Relaxed surfaces of Al2O3 (P2/m)

Miller indices refer to the conventional cell with roughly a = 8.2 Å, b = 2.8 Å, c = 6.8 Å, beta = 104.6°. A slab's termination, or an adsorbate's site, needn't be the most stable one. Unless it was free, the lattice is the bulk crystal's, which may come from another functional.

A (100) slab (24 Al and 36 O atoms), relaxed in r2SCAN:
60
Lattice="5.6139 0 0 0 6.8804 0 0 0 30.694" pbc="T T F"
O 1.403 2.587 7.238
O 4.21 3.974 7.744
Al 0.085 3.372 8.248
Al 2.722 3.372 8.248
O 0.136 6.641 8.205
O 2.671 6.641 8.205
Al 1.403 1.13 8.275
Al 4.21 0.455 8.89
O 1.403 4.235 9.096
O 2.874 1.927 9.254
O 5.547 1.927 9.254
Al 1.403 5.907 9.271
O 1.403 0.118 10.607
O 4.21 0.139 10.606
Al 2.819 1.278 11.122
Al 5.601 1.278 11.122
O 1.403 2.28 11.788
O 4.21 2.276 11.87
O 0.027 0.563 13.133
O 2.78 0.563 13.133
Al 1.403 1.75 13.459
Al 4.21 1.665 13.525
O 1.403 5.058 14.026
O 4.21 5.081 14.013
Al 0.007 6.125 14.341
Al 2.8 6.125 14.341
O 0.014 2.696 14.528
O 2.793 2.696 14.528
O 4.21 0.465 15.293
Al 4.21 3.856 15.331
O 1.403 0.361 15.401
Al 1.403 3.85 15.363
O 2.821 5.01 16.166
O 5.6 5.01 16.166
Al 2.814 1.582 16.353
Al 5.606 1.582 16.353
O 1.403 2.626 16.681
O 4.21 2.648 16.668
Al 1.403 6.042 17.169
Al 4.21 5.957 17.235
O 2.834 0.263 17.561
O 5.587 0.263 17.561
O 1.403 5.43 18.824
O 4.21 5.426 18.906
Al 0.012 6.429 19.572
Al 2.795 6.429 19.572
O 1.403 0.687 20.088
O 4.21 0.708 20.087
Al 4.21 1.8 21.423
O 0.067 5.78 21.439
O 2.74 5.78 21.439
O 4.21 3.472 21.598
Al 1.403 0.371 21.804
Al 2.892 4.335 22.446
Al 5.529 4.335 22.446
Al 4.21 6.576 22.419
O 2.943 1.066 22.489
O 5.478 1.066 22.489
O 1.403 3.732 22.95
O 4.21 5.119 23.456

A (100) slab (12 Al and 18 O atoms), relaxed in r2SCAN with the first 12 atoms held:
30
Lattice="2.8069 0 0 0 6.8804 0 0 0 29.5184" pbc="T T F"
O 0 2.671 11.168
O 1.403 0.413 11.943
Al 1.403 3.853 11.943
O 0 5.035 12.717
Al 0 1.614 12.977
O 1.403 2.659 13.293
Al 1.403 6.033 13.736
O 0 0.281 14.171
O 1.403 5.349 15.347
Al 0 6.284 16.136
O 1.403 0.339 16.925
O 0 5.407 18.101
O 1.403 4.739 7.252
Al 0 3.896 7.888
O 1.403 2.861 8.628
O 0 0.608 9.701
Al 1.403 1.701 9.937
O 1.403 5.097 10.593
Al 0 6.19 10.912
Al 1.403 6.546 18.504
O 1.403 2.978 18.988
Al 0 4.03 19.212
O 0 0.612 19.603
Al 1.403 1.797 20.368
O 1.403 5.206 20.366
O 0 2.953 21.14
Al 0 6.436 21.386
O 1.403 0.593 21.729
Al 1.403 4.102 21.999
O 0 5.059 22.567

A (112) slab (36 Al and 54 O atoms), relaxed in r2SCAN:
90
Lattice="8.8801 0 0 0.2108 9.0691 0 0 0 24.4455" pbc="T T F"
O 4.364 4.002 6.566
O 2.534 8.093 6.803
O 0.772 3.135 6.852
O 1.875 5.303 7.125
O 6.503 1.544 7.211
Al 5.641 3.14 7.223
Al 2.743 3.727 7.165
O 3.204 1.874 7.326
Al 0.136 4.759 7.274
O 8.535 6.455 7.344
Al 2.052 0.583 7.356
Al 8.256 2.124 7.38
O 7.319 3.865 7.428
O 0.274 0.615 7.465
Al 1.442 6.976 7.475
Al 6.308 1.013 8.957
Al 3.563 1.946 9.117
O 2.804 3.62 9.052
O 0.969 7.508 9.138
Al 0.232 0.141 9.24
O 5.447 2.908 9.155
O 8.976 4.687 9.203
Al 8.146 6.717 9.19
O 4.645 0.491 9.334
O 7.973 2.031 9.295
Al 7.194 4.067 9.263
O 1.914 0.987 9.362
O 6.598 5.721 9.385
O 7.54 8.609 9.361
Al 1.429 3.937 9.976
O 7.085 3.721 11.02
Al 4.55 0.156 11.11
Al 5.301 3.198 11.094
O 8.033 6.754 11.081
O 0.066 0.421 11.238
O 6.319 1.131 11.245
Al 1.901 1.152 11.187
O 3.705 2.058 11.162
Al 8.112 2.257 11.243
O 0.993 2.788 11.154
Al 6.363 5.876 11.217
Al 7.48 8.426 11.264
O 4.792 4.867 11.361
O 3.08 8.724 11.446
O 5.749 7.756 11.475
O 8.011 1.967 13
O 5.342 2.935 12.97
O 6.3 5.824 13.085
O 4.562 0.49 13.2
O 1.934 1.201 13.208
Al 3.612 2.264 13.182
Al 4.728 4.815 13.228
Al 2.979 8.434 13.202
Al 0.1 0.469 13.259
Al 6.331 1.465 13.336
O 1.219 7.902 13.291
O 7.386 8.633 13.284
O 3.058 3.936 13.365
O 4.006 6.97 13.426
Al 5.791 7.493 13.351
Al 0.783 6.754 14.469
O 0.086 0.635 15.084
O 6.236 1.131 15.112
O 3.551 2.082 15.084
O 4.493 4.97 15.061
Al 1.769 1.48 15.206
O 2.116 6.003 15.243
Al 3.897 6.624 15.182
O 3.119 8.66 15.151
O 1.242 3.183 15.307
Al 2.945 3.973 15.256
O 5.644 7.783 15.29
Al 7.528 8.744 15.329
O 8.287 7.071 15.394
Al 4.573 0.608 15.489
O 1.726 1.007 16.981
Al 0.769 3.715 16.971
O 3.772 6.825 17.018
Al 8.829 1.038 17.089
O 2.556 4.236 17.101
Al 2.835 8.567 17.065
O 7.887 8.816 17.119
O 4.377 0.078 17.234
Al 2.075 5.931 17.172
Al 5.451 7.55 17.222
O 0.336 5.388 17.32
Al 8.348 6.964 17.28
O 8.557 2.598 17.643
O 1.439 7.556 17.593
O 6.727 6.688 17.88
